Relaxed structures from a DFT study of Ge on N's site at the I2 stacking fault on (0001) in GaN (P63mc)

They can include metastable forms and reference structures, such as a clean host or a free molecule. Learned potentials proposed many of the starting structures, and made any amorphous part.

A guest at one site (Ga120GeN119, charge -1), relaxed in r2SCAN:
240
Lattice="9.551 -5.5143 0 0 11.0286 0 -1.5918 -0.9191 25.9299" pbc="T T T"
N 4.775 -2.756 1.934
N 7.96 -2.756 1.938
N 0.001 0 1.939
N 3.185 0 1.937
N 6.368 0 1.935
N 1.592 2.758 1.937
N 4.777 2.758 1.934
N 7.959 2.757 1.938
N 0 5.513 1.934
N 3.184 5.514 1.935
N 6.367 5.514 1.938
N 1.593 8.271 1.938
Ga 6.366 -3.675 2.574
Ga 1.593 -0.919 2.579
Ga 4.778 -0.92 2.578
Ga 7.96 -0.916 2.578
Ga 0.001 1.839 2.579
Ga 3.186 1.84 2.574
Ga 6.365 1.837 2.578
Ga 1.592 4.598 2.578
Ga 4.774 4.594 2.578
Ga 7.959 4.595 2.579
Ga 0.001 7.35 2.574
Ga 3.186 7.351 2.578
N 6.363 -3.673 4.515
N 1.596 -0.921 4.524
N 4.781 -0.922 4.521
N 7.96 -0.913 4.521
N 0.001 1.842 4.524
N 3.189 1.841 4.515
N 6.363 1.835 4.521
N 1.592 4.601 4.521
N 4.771 4.593 4.521
N 7.957 4.594 4.523
N 0.001 7.347 4.515
N 3.189 7.35 4.521
Ga 4.775 -2.756 5.175
Ga 7.951 -2.752 5.158
Ga 0 0 5.164
Ga 3.193 0.005 5.158
Ga 6.368 0 5.176
Ga 7.959 2.747 5.158
Ga 1.601 2.763 5.158
Ga 4.777 2.758 5.176
Ga 0.001 5.513 5.175
Ga 3.184 5.514 5.176
Ga 6.359 5.519 5.158
Ga 1.593 8.262 5.158
N 4.773 -2.755 7.12
N 7.941 -2.746 7.093
N 0.001 0 7.108
N 3.203 0.011 7.093
N 6.368 0 7.119
N 7.96 2.736 7.093
N 1.611 2.768 7.093
N 4.779 2.759 7.12
N 0.001 5.511 7.12
N 3.184 5.515 7.119
N 6.349 5.525 7.093
N 1.593 8.25 7.093
Ga 1.623 -0.937 7.706
Ga 0 1.874 7.706
Ga 7.929 4.578 7.706
Ga 6.367 -3.675 7.769
Ga 4.778 -0.918 7.772
Ga 7.958 -0.918 7.772
Ga 3.185 1.839 7.769
Ga 6.368 1.837 7.772
Ga 1.594 4.596 7.772
Ga 4.775 4.597 7.772
Ga 0.001 7.352 7.769
Ga 3.184 7.351 7.772
N 1.653 -0.953 9.62
N 0.001 1.908 9.62
N 7.9 4.561 9.62
N 6.369 -3.677 9.718
N 4.781 -0.92 9.716
N 7.958 -0.914 9.716
N 3.183 1.838 9.718
N 6.365 1.834 9.716
N 1.594 4.6 9.716
N 4.771 4.595 9.716
N 3.187 7.349 9.716
N 0.001 7.354 9.718
Ga 0.001 0 10.099
Ga 4.774 -2.756 10.366
Ga 7.963 -2.761 10.371
Ga 3.179 -0.001 10.371
Ga 6.368 0 10.364
Ga 1.589 2.754 10.371
Ga 4.778 2.758 10.366
Ga 7.961 2.762 10.371
Ga 0 5.512 10.366
Ga 3.184 5.514 10.364
Ga 6.373 5.514 10.371
Ga 1.591 8.276 10.371
N 4.754 -2.744 12.321
N 7.894 -2.664 12.326
Ge 0.001 0 12.318
N 3.298 0.011 12.325
N 6.368 0 12.314
N 7.912 2.654 12.326
N 4.798 2.77 12.321
N 1.658 2.851 12.325
N 0.001 5.489 12.321
N 3.184 5.515 12.314
N 6.254 5.525 12.326
N 1.64 8.169 12.326
Ga 3.159 -1.823 12.962
Ga 6.315 -1.8 12.97
Ga 4.835 0.946 12.97
Ga 7.953 0.854 12.97
Ga 0 3.647 12.962
Ga 3.237 3.714 12.97
Ga 6.393 3.691 12.962
Ga 1.598 6.369 12.97
Ga 4.717 6.46 12.97
Ga 7.749 -4.474 13.056
Ga 1.803 1.041 13.056
Ga 0 8.948 13.056
N 3.174 -1.832 14.927
N 6.343 -1.828 14.936
N 4.797 0.936 14.936
N 7.963 0.893 14.936
N 0 3.665 14.927
N 3.208 3.686 14.936
N 6.377 3.682 14.927
N 1.588 6.407 14.936
N 4.755 6.45 14.936
N 7.894 -4.558 15.028
N 1.657 0.957 15.028
N 0 9.115 15.029
Ga 6.32 -3.649 15.621
Ga 1.583 -0.914 15.561
Ga 4.761 -0.902 15.568
Ga 7.953 -0.941 15.568
Ga 0 1.828 15.561
Ga 6.39 1.843 15.568
Ga 3.232 1.866 15.621
Ga 1.599 4.574 15.568
Ga 4.791 4.612 15.568
Ga 7.968 4.6 15.561
Ga 0 7.297 15.621
Ga 3.162 7.357 15.568
N 1.592 -0.919 17.531
N 4.77 -0.912 17.529
N 7.956 -0.928 17.529
N 0 1.838 17.531
N 6.377 1.84 17.529
N 1.596 4.587 17.529
N 4.782 4.603 17.529
N 7.96 4.596 17.531
N 3.175 7.354 17.529
N 6.346 -3.664 17.567
N 3.206 1.851 17.567
N 0 7.327 17.567
Ga 7.955 -4.593 18.151
Ga 3.178 -1.835 18.159
Ga 6.359 -1.829 18.172
Ga 1.596 0.921 18.151
Ga 4.788 0.922 18.172
Ga 7.956 0.907 18.172
Ga 0 3.67 18.159
Ga 3.192 3.686 18.172
Ga 6.373 3.679 18.159
Ga 1.596 6.421 18.172
Ga 4.764 6.436 18.172
Ga 0 9.186 18.151
N 7.958 -4.594 20.112
N 3.185 -1.839 20.116
N 6.366 -1.834 20.124
N 1.593 0.92 20.112
N 4.78 0.918 20.124
N 7.956 0.916 20.124
N 0 3.677 20.116
N 3.186 3.681 20.124
N 6.367 3.676 20.116
N 1.595 6.43 20.124
N 4.771 6.433 20.124
N 0 9.189 20.112
Ga 6.368 -3.676 20.744
Ga 1.59 -0.918 20.742
Ga 0 1.836 20.742
Ga 3.184 1.838 20.744
Ga 7.961 4.596 20.742
Ga 0 7.353 20.744
Ga 4.774 -0.919 20.753
Ga 7.96 -0.921 20.753
Ga 6.369 1.84 20.753
Ga 1.591 4.593 20.753
Ga 4.778 4.596 20.753
Ga 3.183 7.354 20.753
N 6.368 -3.676 22.699
N 1.592 -0.919 22.697
N 4.775 -0.919 22.703
N 7.96 -0.92 22.704
N 0 1.838 22.697
N 3.184 1.838 22.699
N 6.368 1.839 22.704
N 1.592 4.594 22.703
N 4.777 4.595 22.704
N 7.96 4.595 22.697
N 0 7.352 22.699
N 3.184 7.353 22.704
Ga 7.96 -4.595 23.332
Ga 3.182 -1.837 23.335
Ga 6.367 -1.839 23.334
Ga 1.592 0.919 23.331
Ga 4.775 0.92 23.334
Ga 7.96 0.919 23.335
Ga 0 3.674 23.335
Ga 3.184 3.676 23.334
Ga 6.37 3.677 23.336
Ga 1.591 6.433 23.334
Ga 4.777 6.434 23.335
Ga 0 9.191 23.332
N 7.96 -4.595 25.282
N 3.183 -1.837 25.283
N 6.367 -1.838 25.283
N 1.592 0.919 25.282
N 4.776 0.919 25.283
N 7.96 0.919 25.284
N 0.001 3.675 25.283
N 3.184 3.676 25.283
N 6.368 3.677 25.285
N 1.592 6.433 25.283
N 4.776 6.434 25.284
N 0 9.191 25.282
Ga 3.183 -3.676 25.919
Ga 6.368 -3.676 25.921
Ga -1.591 -0.919 25.922
Ga 1.592 -0.919 25.921
Ga 4.776 -0.919 25.92
Ga 0 1.838 25.92
Ga 3.184 1.838 25.919
Ga 6.367 1.838 25.921
Ga -1.591 4.595 25.919
Ga 1.592 4.595 25.92
Ga 4.776 4.595 25.921
Ga 0.001 7.353 25.921

A guest at one site (Ga120GeN119, charge -1), relaxed in r2SCAN:
240
Lattice="9.551 -5.5143 0 0 11.0286 0 -1.5918 -0.9191 25.9299" pbc="T T T"
Ga 4.777 -2.755 -0.003
Ga 7.959 2.757 -0.003
Ga 0.002 5.514 -0.003
Ga 6.367 5.514 -0.003
N 4.777 -2.756 1.946
N 7.961 -2.757 1.946
N 0.001 0.001 1.946
N 3.185 0.001 1.945
N 6.368 0.001 1.944
N 1.593 2.758 1.945
N 4.776 2.757 1.943
N 7.96 2.757 1.946
N 0.002 5.515 1.946
N 3.184 5.514 1.944
N 6.368 5.514 1.946
N 1.593 8.273 1.946
Ga 6.369 -3.676 2.582
Ga 1.593 -0.918 2.583
Ga 4.777 -0.918 2.584
Ga 7.96 -0.918 2.581
Ga 0.001 1.839 2.583
Ga 3.185 1.839 2.583
Ga 6.367 1.839 2.581
Ga 1.593 4.596 2.584
Ga 4.776 4.595 2.581
Ga 7.96 4.595 2.583
Ga 0.001 7.353 2.582
Ga 3.185 7.353 2.581
N 6.369 -3.676 4.527
N 1.593 -0.919 4.53
N 4.779 -0.919 4.53
N 7.96 -0.918 4.526
N 0 1.839 4.53
N 3.186 1.839 4.53
N 6.368 1.838 4.527
N 1.593 4.598 4.53
N 4.776 4.595 4.527
N 7.958 4.595 4.53
N 0.001 7.354 4.527
N 3.185 7.353 4.526
Ga 4.777 -2.76 5.17
Ga 7.958 -2.755 5.17
Ga 0 0 5.168
Ga 3.186 0 5.169
Ga 6.371 0.002 5.17
Ga 1.593 2.759 5.169
Ga 4.779 2.759 5.171
Ga 7.96 2.755 5.17
Ga -0.002 5.517 5.17
Ga 3.187 5.517 5.17
Ga 6.365 5.516 5.17
Ga 1.593 8.269 5.17
N 4.778 -2.764 7.112
N 7.955 -2.754 7.114
N -0.004 -0.002 7.112
N 3.189 -0.002 7.112
N 6.375 0.003 7.112
N 1.593 2.763 7.112
N 4.781 2.761 7.114
N 7.958 2.751 7.112
N -0.005 5.52 7.112
N 3.19 5.52 7.112
N 6.361 5.517 7.112
N 1.593 8.266 7.114
Ga 1.593 -0.923 7.749
Ga 4.789 -0.926 7.744
Ga -0.003 1.841 7.749
Ga 3.189 1.841 7.749
Ga 1.593 4.611 7.744
Ga 7.947 4.588 7.744
Ga 6.369 -3.678 7.769
Ga 7.962 -0.918 7.769
Ga 6.367 1.837 7.769
Ga 4.774 4.596 7.769
Ga -0.001 7.355 7.769
Ga 3.186 7.355 7.769
N 6.373 -3.682 9.714
N 1.593 -0.922 9.687
N 4.806 -0.936 9.676
N 7.968 -0.92 9.714
N -0.003 1.841 9.687
N 3.188 1.841 9.687
N 6.363 1.833 9.714
N 1.593 4.631 9.676
N 4.768 4.594 9.714
N 7.93 4.578 9.676
N -0.002 7.361 9.714
N 3.187 7.361 9.714
Ga -0.03 -0.017 10.29
Ga 3.215 -0.017 10.29
Ga 1.592 2.793 10.29
Ga 4.784 -2.757 10.363
Ga 7.966 -2.76 10.366
Ga 6.372 -0.006 10.363
Ga 4.77 2.754 10.366
Ga 7.952 2.757 10.363
Ga 0.004 5.522 10.363
Ga 3.181 5.522 10.363
Ga 6.364 5.508 10.363
Ga 1.592 8.279 10.366
N -0.058 -0.033 12.205
N 3.243 -0.033 12.205
N 1.592 2.825 12.205
N 4.783 -2.758 12.309
N 7.963 -2.759 12.317
N 6.373 -0.005 12.309
N 4.773 2.756 12.317
N 7.953 2.756 12.308
N 0.003 5.522 12.309
N 3.182 5.522 12.309
N 6.363 5.509 12.309
N 1.592 8.276 12.317
Ga 1.592 0.92 12.682
Ga 7.965 -4.599 12.965
Ga 3.185 -1.831 12.965
Ga 6.369 -1.838 12.968
Ga 4.771 0.915 12.964
Ga 7.96 0.919 12.955
Ga 0.006 3.674 12.965
Ga 3.178 3.674 12.964
Ga 6.367 3.676 12.968
Ga 1.592 6.435 12.968
Ga 4.776 6.434 12.955
Ga 0 9.197 12.965
N 7.846 -4.59 14.92
N 3.236 -1.939 14.92
N 6.348 -1.827 14.925
Ge 1.592 0.919 14.895
N 4.89 0.925 14.92
N 7.96 0.919 14.904
N 6.387 3.688 14.925
N -0.061 3.772 14.92
N 3.246 3.772 14.92
N 1.592 6.411 14.925
N 4.776 6.434 14.904
N -0.052 9.089 14.92
Ga 6.309 -3.655 15.567
Ga 1.592 -1.162 15.64
Ga 4.752 -0.905 15.569
Ga 7.912 -0.879 15.567
Ga 6.427 1.859 15.567
Ga -0.21 1.96 15.64
Ga 3.395 1.96 15.64
Ga 1.592 4.568 15.569
Ga 4.823 4.636 15.567
Ga 7.984 4.609 15.569
Ga -0.011 7.291 15.567
Ga 3.195 7.291 15.567
N 6.352 -3.67 17.531
N 4.77 -0.916 17.534
N 7.946 -0.908 17.531
N 6.384 1.844 17.531
N 1.592 4.589 17.534
N 4.79 4.606 17.531
N 7.965 4.598 17.534
N -0.002 7.335 17.531
N 3.187 7.335 17.531
N 1.592 -0.992 17.607
N -0.063 1.874 17.607
N 3.247 1.875 17.607
Ga 1.592 0.919 18.073
Ga 7.934 -4.598 18.19
Ga 3.199 -1.859 18.19
Ga 6.363 -1.835 18.163
Ga 4.802 0.917 18.19
Ga 7.96 0.919 18.174
Ga -0.01 3.7 18.19
Ga 3.195 3.7 18.19
Ga 6.373 3.679 18.163
Ga 1.592 6.428 18.164
Ga 4.776 6.433 18.174
Ga -0.015 9.169 18.19
N 7.947 -4.602 20.143
N 3.197 -1.846 20.143
N 6.37 -1.839 20.124
N 1.592 0.919 20.081
N 4.789 0.912 20.143
N 7.96 0.919 20.13
N 0 3.691 20.143
N 3.185 3.691 20.143
N 6.366 3.675 20.124
N 1.592 6.436 20.124
N 4.776 6.433 20.13
N -0.012 9.183 20.143
Ga 1.592 -0.912 20.73
Ga 0.007 1.835 20.73
Ga 3.178 1.835 20.73
Ga 6.365 -3.674 20.763
Ga 4.782 -0.923 20.766
Ga 7.956 -0.917 20.763
Ga 6.371 1.84 20.763
Ga 1.592 4.602 20.766
Ga 4.78 4.597 20.763
Ga 7.954 4.592 20.766
Ga 0.001 7.348 20.763
Ga 3.184 7.348 20.763
N 6.366 -3.674 22.716
N 1.593 -0.918 22.696
N 4.778 -0.92 22.718
N 7.957 -0.918 22.716
N 0.002 1.837 22.696
N 3.183 1.837 22.696
N 6.37 1.84 22.716
N 1.593 4.597 22.718
N 4.779 4.596 22.716
N 7.958 4.594 22.718
N 0.002 7.35 22.716
N 3.184 7.35 22.716
Ga 7.963 -4.593 23.337
Ga 3.181 -1.837 23.336
Ga 6.368 -1.838 23.348
Ga 1.593 0.919 23.33
Ga 4.773 0.921 23.336
Ga 7.96 0.919 23.346
Ga 0 3.673 23.336
Ga 3.185 3.673 23.336
Ga 6.369 3.677 23.348
Ga 1.593 6.433 23.348
Ga 4.776 6.433 23.346
Ga 0.004 9.192 23.337
N 7.961 -4.594 25.291
N 3.183 -1.837 25.29
N 6.368 -1.838 25.298
N 1.593 0.919 25.286
N 4.776 0.92 25.29
N 7.96 0.919 25.297
N 0.001 3.675 25.29
N 3.185 3.675 25.29
N 6.368 3.677 25.298
N 1.593 6.434 25.298
N 4.777 6.434 25.297
N 0.002 9.191 25.291
Ga 6.37 -3.677 25.927
Ga -1.589 -0.918 25.926
Ga 1.593 -0.917 25.925
Ga 4.775 -0.918 25.925
Ga 0.002 1.838 25.925
Ga 3.183 1.838 25.923
Ga 1.593 4.594 25.925
Ga 0.001 7.354 25.927

A guest at one site (Ga120GeN119, charge -1), relaxed in r2SCAN:
240
Lattice="9.551 -5.5143 0 0 11.0286 0 -1.5918 -0.9191 25.9299" pbc="T T T"
N 4.777 -2.765 1.928
N 7.955 -2.754 1.928
N -0.003 -0.003 1.921
N 3.185 -0.006 1.929
N 6.373 -0.003 1.921
N 1.589 2.759 1.929
N 4.781 2.759 1.929
N 7.966 2.76 1.928
N -0.004 5.516 1.929
N 3.185 5.519 1.921
N 6.375 5.516 1.928
N 1.594 8.264 1.928
Ga 6.369 -3.677 2.583
Ga 1.584 -0.926 2.564
Ga 4.786 -0.926 2.564
Ga 7.96 -0.92 2.584
Ga -0.008 1.833 2.564
Ga 3.185 1.837 2.565
Ga 6.379 1.833 2.564
Ga 1.593 4.605 2.564
Ga 4.778 4.605 2.564
Ga 7.961 4.595 2.584
Ga 0.002 7.352 2.583
Ga 3.185 7.351 2.584
N 6.369 -3.677 4.526
N 1.575 -0.932 4.499
N 4.795 -0.932 4.499
N 7.96 -0.919 4.528
N -0.019 1.828 4.499
N 3.185 1.838 4.506
N 6.389 1.828 4.499
N 1.592 4.617 4.499
N 4.778 4.617 4.499
N 7.961 4.595 4.528
N 0.001 7.352 4.526
N 3.185 7.351 4.528
Ga 3.185 -0.034 5.105
Ga 1.564 2.773 5.106
Ga 4.806 2.774 5.105
Ga 4.777 -2.76 5.179
Ga 7.958 -2.757 5.179
Ga 0.005 0.002 5.18
Ga 6.365 0.002 5.18
Ga 7.963 2.758 5.179
Ga -0.001 5.516 5.179
Ga 3.185 5.51 5.18
Ga 6.371 5.516 5.179
Ga 1.593 8.268 5.179
N 3.184 -0.065 7.014
N 1.537 2.789 7.015
N 4.832 2.789 7.014
N 4.774 -2.768 7.122
N 7.951 -2.75 7.122
N 0.016 0.009 7.131
N 6.352 0.009 7.132
N 7.968 2.764 7.122
N -0.01 5.518 7.122
N 3.184 5.496 7.132
N 6.379 5.518 7.122
N 1.595 8.26 7.122
Ga 3.184 1.838 7.51
Ga 6.368 -3.676 7.772
Ga 1.613 -0.922 7.777
Ga 4.755 -0.922 7.777
Ga 7.947 -0.912 7.774
Ga 0.008 1.857 7.777
Ga 6.36 1.857 7.777
Ga 1.579 4.579 7.777
Ga 4.789 4.579 7.777
Ga 7.973 4.603 7.774
Ga 3.184 7.337 7.774
Ga 0.001 7.352 7.772
N 6.368 -3.676 9.721
N 1.555 -1.027 9.73
N 4.812 -1.027 9.73
N 7.929 -0.901 9.727
Ge 3.184 1.838 9.734
N -0.111 1.86 9.73
N 6.479 1.86 9.73
N 7.99 4.613 9.727
N 1.517 4.68 9.731
N 4.85 4.681 9.73
N 3.184 7.317 9.727
N 0 7.352 9.721
Ga 4.778 -2.826 10.373
Ga 7.899 -2.725 10.374
Ga 0.036 0.021 10.356
Ga 6.331 0.021 10.356
Ga 8.02 2.789 10.373
Ga 3.184 5.472 10.356
Ga -0.058 5.551 10.373
Ga 6.425 5.551 10.374
Ga 1.589 8.203 10.374
Ga 3.183 -0.241 10.478
Ga 1.383 2.877 10.478
Ga 4.984 2.878 10.478
N 4.77 -2.785 12.34
N 7.937 -2.739 12.341
N 0.014 0.008 12.324
N 6.353 0.008 12.324
N 7.98 2.775 12.34
N -0.027 5.524 12.341
N 3.183 5.498 12.324
N 6.393 5.524 12.341
N 1.596 8.244 12.34
N 3.183 -0.077 12.444
N 1.525 2.795 12.444
N 4.841 2.795 12.445
Ga 7.977 -4.579 12.967
Ga 3.183 -1.897 13.028
Ga 6.343 -1.83 12.967
Ga 1.6 0.924 12.973
Ga 4.767 0.924 12.972
Ga 7.94 0.935 12.967
Ga -0.051 3.705 13.028
Ga 3.183 3.666 12.973
Ga 6.417 3.705 13.028
Ga 1.586 6.409 12.967
Ga 4.78 6.409 12.967
Ga 0.023 9.198 12.967
N 7.967 -4.589 14.93
N 6.357 -1.835 14.93
N 1.59 0.918 14.945
N 4.776 0.918 14.945
N 7.951 0.925 14.93
N 3.183 3.677 14.945
N 1.589 6.422 14.93
N 4.777 6.422 14.931
N 0.009 9.193 14.93
N 3.183 -1.867 14.976
N -0.026 3.69 14.976
N 6.392 3.69 14.976
Ga 6.367 -3.677 15.56
Ga 1.597 -0.919 15.574
Ga 4.769 -0.919 15.574
Ga 7.938 -0.908 15.582
Ga 0.003 1.842 15.574
Ga 3.183 1.837 15.57
Ga 6.363 1.842 15.574
Ga 1.588 4.589 15.574
Ga 4.778 4.589 15.574
Ga 7.98 4.607 15.582
Ga 3.183 7.328 15.582
Ga -0.001 7.352 15.56
N 6.367 -3.677 17.519
N 1.593 -0.92 17.529
N 4.774 -0.92 17.529
N 7.951 -0.915 17.534
N 0 1.838 17.529
N 3.183 1.837 17.528
N 6.367 1.838 17.529
N 1.59 4.593 17.529
N 4.776 4.593 17.529
N 7.967 4.599 17.534
N 3.183 7.342 17.533
N 0 7.352 17.519
Ga 7.96 -4.592 18.159
Ga 3.183 -1.843 18.154
Ga 6.363 -1.84 18.159
Ga 1.592 0.918 18.157
Ga 4.775 0.918 18.157
Ga 7.958 0.922 18.158
Ga -0.004 3.677 18.154
Ga 3.183 3.675 18.157
Ga 6.371 3.677 18.154
Ga 1.588 6.43 18.159
Ga 4.778 6.43 18.158
Ga 0.004 9.188 18.159
N 7.959 -4.595 20.11
N 3.184 -1.84 20.107
N 6.367 -1.84 20.11
N 1.592 0.918 20.11
N 4.776 0.918 20.109
N 7.96 0.919 20.109
N -0.001 3.675 20.107
N 3.184 3.675 20.109
N 6.369 3.676 20.107
N 1.591 6.432 20.11
N 4.777 6.432 20.109
N 0.001 9.188 20.11
Ga 6.368 -3.678 20.744
Ga 1.593 -0.92 20.742
Ga 4.775 -0.92 20.742
Ga 7.959 -0.92 20.741
Ga 0.001 1.838 20.742
Ga 3.184 1.837 20.743
Ga 6.367 1.838 20.741
Ga 1.591 4.593 20.742
Ga 4.776 4.593 20.741
Ga 7.96 4.595 20.741
Ga 0 7.351 20.744
Ga 3.184 7.351 20.741
N 6.368 -3.678 22.691
N 1.593 -0.92 22.692
N 4.776 -0.92 22.691
N 7.96 -0.92 22.689
N 0.001 1.837 22.692
N 3.185 1.837 22.692
N 6.368 1.837 22.689
N 1.593 4.594 22.691
N 4.776 4.594 22.689
N 7.961 4.594 22.69
N 0.001 7.351 22.691
N 3.185 7.351 22.689
Ga 7.96 -4.596 23.329
Ga 3.185 -1.84 23.328
Ga 6.369 -1.839 23.326
Ga 1.593 0.918 23.329
Ga 4.777 0.918 23.328
Ga 7.96 0.918 23.328
Ga 0 3.675 23.328
Ga 3.185 3.675 23.328
Ga 6.368 3.675 23.326
Ga 1.593 6.432 23.326
Ga 4.776 6.432 23.328
Ga 0.001 9.189 23.329
N 7.959 -4.596 25.274
N 3.185 -1.841 25.274
N 6.37 -1.84 25.271
N 1.593 0.918 25.276
N 4.779 0.919 25.274
N 7.961 0.918 25.272
N 0 3.676 25.274
N 3.186 3.676 25.274
N 6.368 3.675 25.27
N 1.593 6.433 25.27
N 4.777 6.432 25.272
N 0.001 9.188 25.274
Ga 6.366 -3.676 25.916
Ga 1.593 -0.922 25.915
Ga 4.779 -0.921 25.911
Ga 7.958 -0.919 25.916
Ga 0 1.838 25.915
Ga 3.187 1.838 25.915
Ga 6.371 1.839 25.916
Ga 1.593 4.597 25.911
Ga 4.78 4.595 25.916
Ga 7.959 4.593 25.911
Ga 0.002 7.348 25.916
Ga 3.185 7.348 25.916
